Relaxed structures from a DFT study of Cu substituting for Si at the Σ19 (331)[1-10] symmetric tilt grain boundary in diamond-cubic Si

They can include metastable forms and reference structures, such as a clean host or a free molecule. Learned potentials proposed many of the starting structures, and made any amorphous part.

A periodic cell (CuSi155, net moment 0.2 μB), relaxed in r2SCAN:
156
Lattice="5.7745 8.3901 0 -5.7745 8.3901 0 0 0 32.5489" pbc="T T T"
Si -1.926 5.895 -0.003
Si 1.924 5.894 -0.003
Si 0 14.285 -0.003
Si -3.85 8.792 1.183
Si 0 8.793 1.186
Si 3.849 8.793 1.186
Si -1.925 7.521 1.648
Si 1.925 7.519 1.648
Si 0 15.911 1.648
Si -0.002 3.565 2.195
Si -1.924 11.955 2.195
Si 1.925 11.956 2.197
Si -3.85 10.657 2.584
Si 0.001 10.656 2.594
Si 3.849 10.656 2.594
Si -1.924 6.589 3.744
Si 1.925 6.587 3.744
Si 0 14.979 3.744
Si -0.001 5.252 3.897
Si -1.924 13.642 3.897
Si 1.925 13.643 3.9
Si -3.849 9.747 4.791
Si 0.001 9.748 4.807
Si 3.849 9.748 4.807
Si 0.001 0.041 5.175
Si -1.926 8.432 5.175
Si 1.925 8.427 5.179
Si -0.002 4.38 6.093
Si -1.922 12.771 6.093
Si 1.925 12.774 6.098
Si -1.927 3.069 6.436
Si 1.926 3.067 6.413
Si 0.002 11.459 6.436
Si -1.926 7.533 7.335
Si 1.925 7.527 7.339
Si 0.002 15.923 7.335
Si -3.85 6.199 7.627
Si -0.005 6.199 7.616
Si 3.855 6.199 7.617
Si -3.848 10.576 8.602
Si 0.006 10.585 8.636
Si 3.845 10.584 8.636
Si -0.002 0.863 8.92
Si 1.925 9.242 8.928
Si -1.92 9.252 8.922
Si -0.012 5.328 9.811
Si -1.915 13.719 9.812
Si 1.925 13.715 9.826
Si 1.924 4.013 10.098
Si -1.929 4.009 10.165
Si 0.003 12.4 10.165
Si 1.926 8.33 11.088
Si -1.927 8.372 11.094
Si 0.004 16.761 11.09
Si -3.848 7.044 11.454
Si 0 7.009 11.477
Si 3.854 7.013 11.477
Si 1.915 3.278 12.304
Si -1.937 3.131 12.362
Si 0.006 11.525 12.364
Si 0.025 1.847 12.517
Si -1.958 10.244 12.52
Si 1.92 10.169 12.521
Si 0.019 6.041 13.671
Si -3.846 6.148 13.668
Si 3.833 6.055 13.67
Cu 1.936 4.731 14.138
Si -1.937 4.803 14.079
Si 0.013 13.201 14.077
Si 0.012 0.902 14.615
Si 1.928 9.234 14.618
Si -1.929 9.289 14.614
Si 0.002 7.947 15.067
Si -3.847 8.004 15.083
Si 3.858 7.954 15.067
Si 0.036 2.54 16.276
Si -1.929 3.817 16.281
Si 1.918 3.989 16.343
Si -1.965 10.934 16.27
Si 1.921 10.867 16.272
Si 0 12.212 16.278
Si -3.852 7.999 17.463
Si -0.008 7.98 17.456
Si 3.852 7.979 17.455
Si -0.003 0.882 17.918
Si 1.922 9.243 17.923
Si -1.929 9.276 17.915
Si -1.929 4.825 18.48
Si 0 13.216 18.48
Si 1.923 4.806 18.566
Si -3.851 6.13 18.874
Si -0.005 6.124 18.89
Si 3.85 6.124 18.889
Si -0.003 1.798 20.025
Si -1.925 10.188 20.024
Si 1.923 10.183 20.02
Si -1.929 3.134 20.18
Si 1.923 3.124 20.236
Si 0.001 11.525 20.18
Si -3.851 7.036 21.09
Si -0.006 7.033 21.099
Si 3.851 7.033 21.098
Si -1.926 8.354 21.466
Si 1.923 8.35 21.464
Si -0.002 16.743 21.467
Si -1.928 4.005 22.379
Si 1.923 4 22.416
Si 0 12.396 22.379
Si -0.003 5.316 22.723
Si -1.925 13.706 22.723
Si 1.923 13.71 22.716
Si -0.001 0.862 23.628
Si 1.923 9.25 23.625
Si -1.927 9.253 23.628
Si -3.851 10.58 23.936
Si -0.001 10.585 23.911
Si 3.847 10.584 23.912
Si -3.851 6.194 24.915
Si -0.003 6.192 24.92
Si 3.85 6.192 24.92
Si -1.926 7.527 25.204
Si 1.924 7.525 25.203
Si -0.001 15.917 25.205
Si -1.927 3.069 26.11
Si 1.923 3.067 26.126
Si -0.001 11.46 26.11
Si 1.924 12.772 26.447
Si -0.002 4.38 26.45
Si -1.926 12.77 26.451
Si -0.001 0.036 27.365
Si -1.926 8.427 27.365
Si 1.924 8.425 27.363
Si -3.851 9.744 27.745
Si -0.001 9.745 27.735
Si 3.848 9.745 27.735
Si -0.002 5.251 28.646
Si -1.926 13.642 28.646
Si 1.924 13.642 28.644
Si -1.926 6.588 28.8
Si 1.924 6.587 28.8
Si -0.001 14.978 28.8
Si 0 10.655 29.948
Si 3.848 10.655 29.948
Si -3.85 10.655 29.954
Si -0.002 3.563 30.346
Si -1.925 11.954 30.346
Si 1.924 11.954 30.345
Si -1.925 7.52 30.895
Si 1.925 7.52 30.895
Si -0.001 15.911 30.895
Si -3.85 8.791 31.357
Si 0 8.793 31.357
Si 3.849 8.793 31.357
Si -0.002 4.56 32.545
Si -1.924 12.95 32.545
Si 1.924 12.95 32.545

A periodic cell (CuSi155, net moment 0.6 μB), relaxed in r2SCAN:
156
Lattice="5.7745 8.3901 0 -5.7745 8.3901 0 0 0 32.5489" pbc="T T T"
Si -0.001 4.562 0.009
Si -1.926 5.899 0.01
Si 1.924 5.899 0.009
Si -1.925 12.954 0.012
Si 1.923 12.953 0.012
Si -0.001 14.294 0.028
Si -3.85 8.802 1.208
Si -0.001 8.8 1.199
Si 3.849 8.802 1.208
Si -1.925 7.525 1.664
Si 1.924 7.525 1.664
Si -0.001 15.922 1.692
Si -0.001 3.574 2.218
Si -1.925 11.966 2.222
Si 1.924 11.965 2.222
Si -3.851 10.665 2.623
Si -0.001 10.663 2.614
Si 3.85 10.665 2.623
Si -1.926 6.6 3.766
Si 1.925 6.6 3.765
Si -0.001 15 3.808
Si -0.001 5.262 3.925
Si -1.925 13.653 3.932
Si 1.924 13.653 3.932
Si -3.85 9.766 4.846
Si 0 9.758 4.83
Si 3.851 9.765 4.846
Si -1.927 8.44 5.203
Si 1.927 8.44 5.203
Si 0.002 0.068 5.267
Si 0 4.395 6.127
Si -1.925 12.784 6.134
Si 1.924 12.784 6.134
Si -1.919 3.08 6.484
Si 1.919 3.08 6.486
Si 0 11.469 6.462
Si -1.926 7.543 7.365
Si 1.928 7.542 7.363
Si 0.002 15.964 7.463
Si -3.852 6.215 7.66
Si 0 6.212 7.651
Si 3.857 6.218 7.656
Si -3.858 10.601 8.698
Si 0 10.586 8.657
Si 3.854 10.599 8.694
Si -1.932 9.261 8.948
Si 1.93 9.259 8.947
Si -0.002 0.904 9.131
Si 0.003 5.339 9.847
Si -1.921 13.707 9.831
Si 1.923 13.709 9.841
Si -1.917 4.027 10.208
Si 1.929 4.033 10.205
Si 0.002 12.398 10.183
Si -1.939 8.367 11.107
Si 1.931 8.361 11.105
Si -0.018 16.666 11.342
Si -3.833 6.997 11.488
Si 3.82 6.983 11.486
Si -0.005 7.054 11.47
Cu 0.021 1.892 12.41
Si -1.891 3.167 12.398
Si 1.893 3.187 12.397
Si 0.001 11.519 12.371
Si -1.96 10.222 12.518
Si 1.957 10.213 12.52
Si -3.84 6.093 13.679
Si 0.002 6.134 13.673
Si 3.842 6.097 13.685
Si -1.915 4.831 14.077
Si 1.926 4.84 14.078
Si 0.001 13.198 14.072
Si -0.008 0.787 14.389
Si -1.928 9.265 14.596
Si 1.923 9.261 14.6
Si -3.846 7.976 15.034
Si 3.845 7.976 15.039
Si -0.004 7.995 15.071
Si 0.001 2.456 16.087
Si -1.91 3.807 16.244
Si 1.909 3.81 16.243
Si -1.932 10.878 16.258
Si 1.93 10.877 16.257
Si 0 12.203 16.264
Si -3.853 7.973 17.412
Si -0.002 7.982 17.445
Si 3.849 7.972 17.414
Si -0.001 0.868 17.811
Si -1.932 9.248 17.901
Si 1.929 9.248 17.902
Si -1.915 4.808 18.449
Si 1.913 4.808 18.449
Si -0.001 13.202 18.457
Si -3.846 6.111 18.832
Si 3.844 6.111 18.834
Si -0.001 6.119 18.855
Si -0.001 1.798 19.933
Si -1.931 10.18 20
Si 1.929 10.18 20
Si -1.923 3.13 20.155
Si 1.921 3.13 20.155
Si -0.001 11.514 20.157
Si -3.848 7.024 21.052
Si -0.001 7.027 21.071
Si 3.846 7.024 21.053
Si -1.928 8.346 21.443
Si 1.925 8.346 21.444
Si -0.001 16.743 21.397
Si -1.923 4.001 22.357
Si 1.92 4.001 22.357
Si -0.001 12.388 22.356
Si -0.001 5.316 22.702
Si -1.926 13.704 22.69
Si 1.924 13.704 22.689
Si -0.001 0.859 23.578
Si -1.927 9.247 23.608
Si 1.925 9.247 23.608
Si -3.852 10.582 23.893
Si -0.001 10.581 23.896
Si 3.85 10.582 23.893
Si -3.851 6.19 24.894
Si -0.001 6.191 24.904
Si 3.848 6.19 24.895
Si -1.927 7.525 25.191
Si 1.924 7.525 25.192
Si -0.002 15.919 25.175
Si -1.925 3.068 26.098
Si 1.922 3.068 26.098
Si -0.002 11.457 26.098
Si -0.002 4.382 26.441
Si -1.926 12.772 26.436
Si 1.923 12.772 26.436
Si -0.001 0.035 27.349
Si -1.927 8.425 27.357
Si 1.924 8.425 27.357
Si -3.851 9.747 27.731
Si -0.001 9.746 27.73
Si 3.849 9.747 27.731
Si -0.001 5.254 28.644
Si -1.926 13.643 28.64
Si 1.923 13.643 28.64
Si -1.927 6.591 28.802
Si 1.924 6.591 28.802
Si -0.001 14.983 28.803
Si -0.001 10.656 29.949
Si -3.851 10.656 29.952
Si 3.849 10.656 29.952
Si -0.001 3.567 30.35
Si -1.925 11.958 30.35
Si 1.923 11.958 30.35
Si -1.927 7.523 30.903
Si 1.925 7.523 30.903
Si -0.001 15.912 30.91
Si -3.851 8.798 31.372
Si -0.001 8.796 31.365
Si 3.85 8.798 31.372

A periodic cell (CuSi155, net moment 0.2 μB), relaxed in r2SCAN:
156
Lattice="5.7745 8.3901 0 -5.7745 8.3901 0 0 0 32.5489" pbc="T T T"
Si 0 4.557 0.003
Si -1.925 5.893 0.003
Si 1.925 5.894 0.003
Si -1.924 12.948 0.006
Si 1.924 12.948 0.006
Si 0 14.288 0.012
Si -3.85 8.795 1.197
Si 0 8.794 1.193
Si 3.85 8.795 1.197
Si -1.925 7.52 1.657
Si 1.925 7.52 1.657
Si 0 15.914 1.674
Si 0 3.565 2.211
Si -1.924 11.956 2.215
Si 1.925 11.956 2.215
Si -3.851 10.655 2.615
Si 0 10.654 2.609
Si 3.851 10.655 2.616
Si -1.925 6.591 3.757
Si 1.926 6.591 3.757
Si 0 14.989 3.786
Si 0 5.254 3.915
Si -1.924 13.645 3.922
Si 1.925 13.645 3.922
Si -3.851 9.749 4.837
Si 0 9.747 4.826
Si 3.852 9.749 4.837
Si 0.001 0.044 5.249
Si -1.925 8.427 5.199
Si 1.926 8.427 5.199
Si 0 4.386 6.116
Si -1.924 12.776 6.123
Si 1.925 12.776 6.123
Si -1.922 3.073 6.465
Si 1.923 3.073 6.465
Si 0 11.461 6.454
Si -1.926 7.529 7.362
Si 1.927 7.529 7.362
Si 0 15.936 7.439
Si 0.001 6.197 7.648
Si -3.849 6.195 7.662
Si 3.85 6.195 7.663
Si -3.851 10.592 8.671
Si 0.001 10.585 8.651
Si 3.852 10.592 8.671
Si -1.927 9.254 8.939
Si 1.928 9.254 8.939
Si 0.001 0.889 9.056
Si 0 5.322 9.847
Si -1.922 13.71 9.861
Si 1.923 13.71 9.861
Si -1.917 4.007 10.202
Si 1.919 4.008 10.201
Si 0.001 12.393 10.185
Si -1.931 8.351 11.096
Si 1.932 8.351 11.096
Si 0.001 0.007 11.281
Si -3.856 7.037 11.482
Si 0 7.042 11.463
Si 3.857 7.037 11.482
Si -1.911 3.131 12.408
Si 1.914 3.132 12.407
Si 0.001 11.509 12.375
Si -1.932 10.184 12.533
Si 1.933 10.184 12.534
Si 0.002 1.848 12.823
Si -3.845 6.088 13.658
Si -0.001 6.132 13.67
Si 3.844 6.088 13.658
Si -1.928 4.833 14.059
Si 1.926 4.833 14.058
Si -0.001 13.192 14.066
Si -1.956 9.241 14.617
Si 1.957 9.241 14.618
Cu -0.001 0.74 14.814
Si -3.829 7.894 15.072
Si 3.829 7.892 15.073
Si 0 7.989 15.079
Si -0.001 2.613 16.07
Si -1.942 3.877 16.257
Si 1.94 3.876 16.256
Si -1.941 10.883 16.253
Si 1.94 10.882 16.253
Si 0 12.199 16.261
Si -3.835 7.939 17.412
Si 3.829 7.938 17.413
Si -0.002 7.991 17.444
Si -0.003 0.864 17.705
Si -1.938 9.257 17.901
Si 1.934 9.257 17.901
Si -1.928 4.844 18.467
Si 1.926 4.844 18.467
Si -0.001 13.203 18.461
Si -3.861 6.122 18.871
Si -0.001 6.138 18.863
Si 3.858 6.121 18.872
Si -0.002 1.811 19.86
Si -1.933 10.187 19.999
Si 1.931 10.188 19.999
Si -1.92 3.139 20.14
Si 1.918 3.139 20.14
Si -0.001 11.517 20.158
Si -3.857 7.038 21.073
Si -0.001 7.042 21.076
Si 3.854 7.038 21.073
Si -1.931 8.356 21.445
Si 1.928 8.356 21.445
Si -0.001 16.773 21.369
Si -1.92 4.007 22.347
Si 1.918 4.007 22.347
Si -0.001 12.393 22.357
Si -0.001 5.323 22.698
Si -1.926 13.708 22.693
Si 1.923 13.708 22.692
Si -0.001 0.879 23.558
Si -1.928 9.255 23.607
Si 1.926 9.255 23.608
Si -3.851 10.593 23.888
Si -0.001 10.587 23.896
Si 3.849 10.594 23.888
Si -3.85 6.193 24.894
Si -0.001 6.196 24.901
Si 3.848 6.193 24.894
Si -1.927 7.529 25.187
Si 1.926 7.529 25.187
Si -0.001 15.927 25.153
Si -1.925 3.074 26.093
Si 1.923 3.074 26.093
Si -0.001 11.461 26.097
Si -0.001 4.386 26.437
Si -1.925 12.776 26.435
Si 1.923 12.776 26.435
Si 0 0.038 27.332
Si -1.926 8.427 27.353
Si 1.925 8.427 27.353
Si -3.851 9.749 27.722
Si 0 9.747 27.726
Si 3.85 9.749 27.722
Si 0 5.254 28.639
Si -1.925 13.644 28.638
Si 1.924 13.644 28.638
Si -1.926 6.592 28.797
Si 1.925 6.592 28.797
Si 0 14.985 28.789
Si -3.85 10.654 29.944
Si 0 10.654 29.945
Si 3.85 10.654 29.944
Si 0 3.565 30.344
Si -1.925 11.956 30.344
Si 1.924 11.956 30.344
Si -1.926 7.52 30.898
Si 1.926 7.52 30.898
Si 0 15.911 30.897
Si -3.85 8.795 31.363
Si 0 8.793 31.36
Si 3.851 8.795 31.363

A periodic cell (CuSi155, net moment 0.2 μB), relaxed in r2SCAN:
156
Lattice="5.7745 8.3901 0 -5.7745 8.3901 0 0 0 32.5489" pbc="T T T"
Si -1.923 5.9 0
Si 1.927 5.9 0
Si -1.923 12.955 0.001
Si 1.926 12.955 0
Si 0.002 14.291 0.005
Si -3.849 8.808 1.187
Si 0.001 8.807 1.185
Si 3.852 8.808 1.187
Si -1.925 7.535 1.645
Si 1.928 7.535 1.645
Si 0.001 15.925 1.652
Si 0.001 3.582 2.196
Si -1.924 11.971 2.205
Si 1.926 11.971 2.205
Si -3.85 10.673 2.599
Si 0.001 10.671 2.598
Si 3.852 10.673 2.598
Si -1.926 6.615 3.744
Si 1.927 6.615 3.744
Si 0 15.004 3.752
Si 0 5.282 3.885
Si -1.925 13.667 3.904
Si 1.925 13.667 3.903
Si -3.852 9.777 4.818
Si 0 9.772 4.815
Si 3.852 9.777 4.817
Si 0 0.065 5.191
Si -1.928 8.455 5.182
Si 1.928 8.455 5.182
Si -0.001 4.427 6.08
Si -1.926 12.806 6.104
Si 1.925 12.806 6.104
Si -1.916 3.114 6.436
Si 1.915 3.115 6.437
Si -0.001 11.495 6.436
Si -1.929 7.567 7.344
Si 1.926 7.567 7.345
Si -0.001 15.954 7.357
Si -3.85 6.228 7.639
Si -0.002 6.231 7.617
Si 3.848 6.229 7.639
Si -3.865 10.647 8.642
Si -0.001 10.624 8.634
Si 3.861 10.645 8.64
Si -0.001 0.904 8.936
Si -1.945 9.312 8.904
Si 1.941 9.311 8.906
Si -0.004 5.404 9.826
Si -1.926 13.746 9.842
Si 1.923 13.744 9.84
Si -1.913 4.064 10.19
Si 1.908 4.068 10.192
Si -0.002 12.429 10.176
Si -1.928 8.409 11.047
Si 1.918 8.404 11.047
Si 5.773 8.388 11.1
Si -3.838 7.071 11.464
Si -0.007 7.104 11.478
Si 3.833 7.074 11.464
Si -1.907 3.216 12.407
Si 1.892 3.23 12.413
Si -0.003 11.544 12.373
Si -0.003 1.845 12.539
Si -1.942 10.22 12.537
Si 1.932 10.214 12.532
Cu -0.008 6.08 13.519
Si -3.836 6.132 13.672
Si 3.838 6.141 13.676
Si -0.002 13.214 14.077
Si -1.889 4.894 14.169
Si 1.885 4.918 14.191
Si 0.013 0.893 14.627
Si -1.89 9.168 14.586
Si 1.918 9.186 14.591
Si 0.028 7.813 15.052
Si -3.855 7.981 15.089
Si 3.878 7.989 15.092
Si 0.006 2.495 16.296
Si -1.952 3.79 16.291
Si 1.965 3.788 16.298
Si -1.888 10.805 16.262
Si 1.903 10.812 16.269
Si 0.005 12.184 16.265
Si 0.01 7.901 17.45
Si -3.848 7.955 17.466
Si 3.86 7.958 17.468
Si 0.007 0.849 17.932
Si -1.903 9.194 17.927
Si 1.915 9.197 17.931
Si -1.934 4.77 18.495
Si 1.949 4.769 18.5
Si 0.006 13.17 18.479
Si -3.848 6.087 18.876
Si 0.007 6.055 18.878
Si 3.861 6.089 18.878
Si 0.007 1.767 20.034
Si -1.912 10.14 20.022
Si 1.926 10.142 20.025
Si -1.926 3.092 20.195
Si 1.941 3.09 20.197
Si 0.006 11.485 20.184
Si -3.847 6.999 21.091
Si 0.006 6.983 21.088
Si 3.859 6.999 21.092
Si -1.916 8.308 21.463
Si 1.927 8.309 21.464
Si 0.006 16.711 21.469
Si -1.923 3.972 22.387
Si 1.935 3.972 22.388
Si 0.005 12.365 22.379
Si 0.006 5.28 22.721
Si -1.918 13.679 22.721
Si 1.928 13.678 22.72
Si 0.005 0.835 23.628
Si -1.918 9.219 23.622
Si 1.928 9.22 23.623
Si -3.842 10.554 23.916
Si 0.005 10.556 23.911
Si 3.852 10.554 23.916
Si -3.846 6.171 24.917
Si 0.005 6.167 24.916
Si 3.855 6.171 24.918
Si -1.919 7.502 25.204
Si 1.929 7.502 25.205
Si 0.005 15.895 25.207
Si -1.922 3.049 26.111
Si 1.93 3.049 26.111
Si 0.004 11.44 26.108
Si 0.004 4.36 26.448
Si -1.92 12.752 26.449
Si 1.928 12.752 26.449
Si 0.004 0.023 27.366
Si -1.921 8.411 27.363
Si 1.928 8.412 27.363
Si -3.845 9.731 27.739
Si 0.004 9.732 27.736
Si 3.853 9.731 27.739
Si 0.003 5.241 28.643
Si -1.921 13.632 28.645
Si 1.928 13.632 28.645
Si -1.922 6.577 28.801
Si 1.928 6.577 28.802
Si 0.003 14.968 28.804
Si -3.846 10.652 29.949
Si 0.003 10.652 29.948
Si 3.852 10.652 29.948
Si 0.003 3.56 30.346
Si -1.922 11.95 30.35
Si 1.927 11.95 30.35
Si -1.923 7.52 30.894
Si 1.928 7.52 30.894
Si 0.003 15.909 30.897
Si -3.847 8.793 31.358
Si 0.003 8.792 31.356
Si 3.853 8.793 31.357
Si 0.002 4.565 32.543

A periodic cell (CuSi155, net moment 0.2 μB), relaxed in r2SCAN:
156
Lattice="5.7745 8.3901 0 -5.7745 8.3901 0 0 0 32.5489" pbc="T T T"
Si -1.926 5.892 -0.003
Si 1.924 5.893 -0.003
Si -1.925 12.948 0
Si 1.923 12.948 0
Si -0.001 14.284 -0.001
Si -3.85 8.789 1.188
Si -0.001 8.788 1.189
Si 3.849 8.789 1.188
Si -1.926 7.517 1.65
Si 1.925 7.517 1.649
Si -0.001 15.907 1.651
Si -0.001 3.555 2.19
Si -1.925 11.947 2.201
Si 1.923 11.947 2.201
Si -3.85 10.648 2.599
Si -0.001 10.647 2.601
Si 3.849 10.648 2.599
Si -1.926 6.578 3.743
Si 1.925 6.579 3.742
Si -0.001 14.971 3.746
Si -0.001 5.243 3.884
Si -1.925 13.634 3.902
Si 1.923 13.634 3.902
Si -3.849 9.733 4.812
Si 0 9.731 4.814
Si 3.848 9.733 4.812
Si 0 0.024 5.188
Si -1.926 8.41 5.186
Si 1.925 8.41 5.185
Si 0 4.365 6.072
Si -1.924 12.759 6.099
Si 1.923 12.759 6.099
Si -1.924 3.061 6.433
Si 1.923 3.061 6.433
Si 0 11.446 6.439
Si -1.926 7.504 7.346
Si 1.926 7.504 7.345
Si 0 15.901 7.349
Si -3.853 6.172 7.639
Si 0 6.162 7.605
Si 3.852 6.173 7.639
Si -3.851 10.573 8.63
Si 0 10.567 8.636
Si 3.851 10.573 8.63
Si 0 0.851 8.924
Si -1.932 9.241 8.911
Si 1.932 9.241 8.911
Si 0 5.269 9.791
Si -1.918 13.684 9.841
Si 1.918 13.683 9.841
Si -1.934 3.976 10.183
Si 1.936 3.976 10.185
Si 0 12.359 10.188
Si -1.936 8.341 11.064
Si 1.936 8.341 11.064
Si 0 16.732 11.084
Si 0 7.021 11.347
Si -3.854 7.018 11.458
Si 3.854 7.018 11.458
Si -1.928 3.121 12.401
Si 1.93 3.121 12.403
Si 0 11.473 12.389
Si 0.001 1.784 12.535
Si -1.914 10.117 12.582
Si 1.916 10.118 12.58
Si -0.003 6.252 13.544
Si -3.862 6.105 13.67
Si 3.861 6.107 13.671
Si -1.889 4.879 14.058
Si 1.887 4.882 14.06
Si -0.002 13.176 14.071
Si 0.002 0.877 14.637
Si -1.905 9.131 14.675
Si 1.907 9.135 14.672
Si -3.873 7.94 15.12
Si 3.874 7.943 15.118
Cu 0.004 7.835 15.181
Si -1.926 3.854 16.249
Si 1.928 3.853 16.25
Si 0.001 2.519 16.273
Si -1.932 10.863 16.26
Si 1.934 10.864 16.258
Si 0.001 12.191 16.273
Si -3.854 7.996 17.488
Si 3.853 7.996 17.487
Si -0.001 8.104 17.472
Si -0.001 0.896 17.932
Si -1.946 9.3 17.963
Si 1.944 9.301 17.961
Si -1.914 4.854 18.465
Si 1.914 4.854 18.465
Si -0.001 13.215 18.473
Si -0.001 6.189 18.838
Si -3.853 6.128 18.882
Si 3.852 6.128 18.882
Si -0.001 1.827 20.03
Si -1.948 10.235 20.049
Si 1.946 10.234 20.048
Si -1.91 3.183 20.189
Si 1.909 3.184 20.189
Si -0.001 11.543 20.186
Si -3.851 7.048 21.093
Si 3.85 7.048 21.092
Si -0.001 7.062 21.074
Si -1.929 8.375 21.459
Si 1.927 8.375 21.459
Si -0.001 16.761 21.46
Si -1.917 4.04 22.387
Si 1.915 4.04 22.387
Si -0.001 12.417 22.382
Si -0.001 5.36 22.722
Si -1.926 13.729 22.722
Si 1.924 13.729 22.722
Si -0.001 0.879 23.622
Si -1.928 9.268 23.624
Si 1.926 9.268 23.623
Si -3.852 10.606 23.907
Si -0.001 10.6 23.908
Si 3.85 10.605 23.907
Si -3.851 6.21 24.92
Si -0.001 6.22 24.922
Si 3.849 6.21 24.92
Si -1.929 7.547 25.206
Si 1.926 7.547 25.206
Si -0.001 15.935 25.203
Si -1.925 3.084 26.108
Si 1.923 3.084 26.108
Si -0.001 11.472 26.109
Si -0.001 4.397 26.444
Si -1.926 12.784 26.447
Si 1.923 12.784 26.447
Si -0.001 0.048 27.365
Si -1.927 8.44 27.367
Si 1.925 8.44 27.367
Si -3.852 9.759 27.736
Si -0.001 9.757 27.736
Si 3.85 9.759 27.736
Si -0.001 5.262 28.643
Si -1.926 13.65 28.646
Si 1.923 13.65 28.646
Si -1.927 6.597 28.799
Si 1.924 6.597 28.799
Si -0.001 14.987 28.799
Si 3.849 10.661 29.95
Si -3.851 10.661 29.95
Si -0.001 10.66 29.951
Si -0.001 3.57 30.342
Si -1.926 11.959 30.346
Si 1.924 11.959 30.346
Si -1.926 7.523 30.898
Si 1.924 7.523 30.897
Si -0.001 15.913 30.897
Si -3.851 8.796 31.359
Si -0.001 8.795 31.359
Si 3.849 8.796 31.358
Si -0.001 4.558 32.543

A periodic cell (CuSi155, net moment 0.6 μB), relaxed in r2SCAN:
156
Lattice="5.7745 8.3901 0 -5.7745 8.3901 0 0 0 32.5489" pbc="T T T"
Si -0.003 4.558 0
Si -1.928 5.894 0
Si 1.922 5.894 0
Si -1.927 12.948 0
Si 1.922 12.948 0
Si -0.003 14.288 0
Si -3.852 8.796 1.191
Si -0.002 8.794 1.19
Si 3.848 8.796 1.191
Si -1.928 7.521 1.653
Si 1.923 7.521 1.653
Si -0.002 15.913 1.661
Si -0.003 3.566 2.208
Si -1.927 11.956 2.209
Si 1.922 11.956 2.209
Si -3.853 10.655 2.61
Si -0.002 10.655 2.606
Si 3.848 10.655 2.61
Si -1.928 6.592 3.753
Si 1.923 6.592 3.753
Si -0.002 14.987 3.769
Si -0.002 5.255 3.911
Si -1.926 13.645 3.914
Si 1.922 13.645 3.914
Si -3.853 9.749 4.831
Si -0.002 9.747 4.823
Si 3.849 9.749 4.831
Si -0.002 0.04 5.229
Si -1.928 8.427 5.196
Si 1.923 8.427 5.196
Si -0.002 4.387 6.112
Si -1.926 12.776 6.114
Si 1.923 12.776 6.116
Si -1.925 3.074 6.458
Si 1.922 3.075 6.458
Si -0.002 11.462 6.45
Si -1.928 7.53 7.36
Si 1.924 7.529 7.36
Si -0.002 15.928 7.411
Si -0.002 6.196 7.648
Si -3.85 6.193 7.656
Si 3.846 6.192 7.655
Si -0.001 10.587 8.65
Si -3.851 10.596 8.664
Si 3.85 10.594 8.664
Si -1.928 9.256 8.937
Si 1.925 9.256 8.937
Si 0.001 0.885 9.008
Si -0.002 5.322 9.849
Si -1.929 13.705 9.854
Si 1.925 13.705 9.854
Si -1.917 4.004 10.206
Si 1.914 4.004 10.21
Si -0.002 12.395 10.185
Si -1.928 8.357 11.098
Si 1.927 8.356 11.096
Si 0.002 16.775 11.203
Si -3.851 7.036 11.472
Si -0.001 7.042 11.468
Si 3.856 7.041 11.464
Si -1.918 3.133 12.412
Si 1.91 3.136 12.419
Si -0.002 11.518 12.379
Si -1.935 10.192 12.537
Si 1.928 10.189 12.537
Si -0.004 1.811 12.741
Si 3.851 6.102 13.645
Si -3.847 6.101 13.661
Si 0.001 6.138 13.678
Si -1.914 4.829 14.089
Si 1.928 4.843 14.084
Si 0.001 13.201 14.08
Si -1.94 9.268 14.634
Si 1.921 9.26 14.632
Si -0.023 0.771 14.87
Si -3.816 7.925 15.094
Si 3.791 7.908 15.095
Si -0.012 7.999 15.087
Cu 0.039 2.599 16.274
Si -1.898 3.859 16.274
Si 1.91 3.904 16.274
Si -1.972 10.906 16.274
Si 1.965 10.895 16.274
Si -0.001 12.198 16.274
Si -3.816 7.926 17.454
Si 3.791 7.909 17.454
Si -0.011 8 17.461
Si -0.023 0.772 17.678
Si -1.94 9.269 17.915
Si 1.921 9.26 17.916
Si -1.913 4.829 18.459
Si 1.928 4.843 18.464
Si 0.001 13.201 18.468
Si -3.847 6.101 18.887
Si 0.002 6.138 18.871
Si 3.852 6.102 18.903
Si -0.004 1.811 19.807
Si -1.935 10.192 20.011
Si 1.928 10.19 20.011
Si -1.917 3.133 20.136
Si 1.911 3.136 20.129
Si -0.002 11.518 20.169
Si -3.851 7.037 21.077
Si -0.001 7.043 21.08
Si 3.856 7.042 21.084
Si -5.772 8.385 21.345
Si -1.928 8.358 21.45
Si 1.927 8.357 21.452
Si -1.917 4.005 22.342
Si 1.914 4.005 22.338
Si -0.001 12.396 22.363
Si -0.001 5.323 22.699
Si -1.929 13.706 22.695
Si 1.926 13.706 22.694
Si 0.001 0.885 23.54
Si -1.928 9.257 23.611
Si 1.926 9.257 23.611
Si -3.851 10.597 23.885
Si -0.001 10.588 23.899
Si 3.85 10.595 23.885
Si -3.849 6.193 24.892
Si -0.002 6.197 24.9
Si 3.846 6.193 24.893
Si -0.001 15.929 25.138
Si -1.927 7.53 25.188
Si 1.924 7.53 25.189
Si -1.925 3.075 26.09
Si 1.922 3.076 26.09
Si -0.002 11.463 26.098
Si -0.002 4.388 26.436
Si -1.926 12.777 26.434
Si 1.923 12.777 26.433
Si -0.002 0.041 27.32
Si -1.927 8.428 27.352
Si 1.924 8.428 27.352
Si -3.853 9.75 27.717
Si -0.002 9.748 27.726
Si 3.849 9.749 27.718
Si -0.002 5.255 28.637
Si -1.926 13.646 28.635
Si 1.922 13.645 28.634
Si -1.928 6.593 28.795
Si 1.923 6.593 28.795
Si -0.002 14.988 28.779
Si -3.853 10.655 29.938
Si -0.002 10.655 29.943
Si 3.848 10.655 29.939
Si -0.002 3.566 30.341
Si -1.927 11.956 30.34
Si 1.922 11.956 30.339
Si -1.928 7.521 30.895
Si 1.923 7.521 30.895
Si -0.002 15.913 30.887
Si -3.852 8.796 31.357
Si -0.002 8.795 31.358
Si 3.848 8.796 31.357
